Crystal record: Fr8Pd4Bi3Sb (Imm2)

Fr8Pd4Bi3Sb was built from Fr2PdAs (Amm2; itself a constructed crystal) by replacing 25% of the As by Sb in an ordered pattern, then replacing As by Bi.

How was it computed?
VASP relaxed the cell in r2SCAN, with PBE PAW potentials (Pd, Sb, Bi_d, Fr_sv), a 450 eV cutoff, Gaussian smearing of 0.1 eV. A copy was also relaxed with PBEsol (VASP) and the machine-learned potential PET-MAD-S 1.6.

Computing times, on virtual CPUs of a shared Intel Xeon server
Method | k-points | One run
r2SCAN (VASP) | 5×5×5 | 6.3 min on 16 CPUs
PBEsol (VASP) | 5×5×5 | 3.8 min on 16 CPUs
PET-MAD-S 1.6 | n/a | under 1 s on 1 CPU
One run is the wall time to compute the 16-atom cell from scratch, at fixed geometry with those k-points, plus any analysis of its bands, orbitals and charges, which differs between methods.

The density of states is a broadened average over interpolated bands, and can be 20% or more from the value at the Fermi level itself.

What does the calculation predict?
Formation energy (eV/atom): r2SCAN gives −0.332, PBEsol gives −0.212, PET-MAD-S 1.6 gives −0.394
Volume per atom (Å³): r2SCAN gives 44.98, PBEsol gives 42.25, PET-MAD-S 1.6 gives 41.86
Bulk modulus (GPa): PET-MAD-S 1.6 gives 19
Density of states within 0.4 eV of E_F (states/eV per atom): r2SCAN gives 0.67, PBEsol gives 0.71

It has no band gap in r2SCAN, and the states at the Fermi level are mainly Pd d and Bi p.

What is known of its stability?
At 0 K, PET-MAD-S 1.6 finds no imaginary vibration in a supercell of 32 atoms.

Where are the atoms?
data_Fr8Pd4Bi3Sb
_symmetry_space_group_name_H-M 'Imm2'
_symmetry_Int_Tables_number 44
_cell_length_a 12.251
_cell_length_b 14.712
_cell_length_c 7.987
_cell_angle_alpha 90
_cell_angle_beta 90
_cell_angle_gamma 90
loop_
_atom_site_label
_atom_site_fract_x
_atom_site_fract_y
_atom_site_fract_z
Sb1 0 0 0.5072
Bi1 0 0.5 0.4862
Bi2 0 0.2485 0.9487
Pd1 0 0.1503 0.6694
Pd2 0 0.3487 0.6727
Fr1 0.3375 0 0.4695
Fr2 0.1625 0 0.9736
Fr3 0.1702 0.2499 0.3701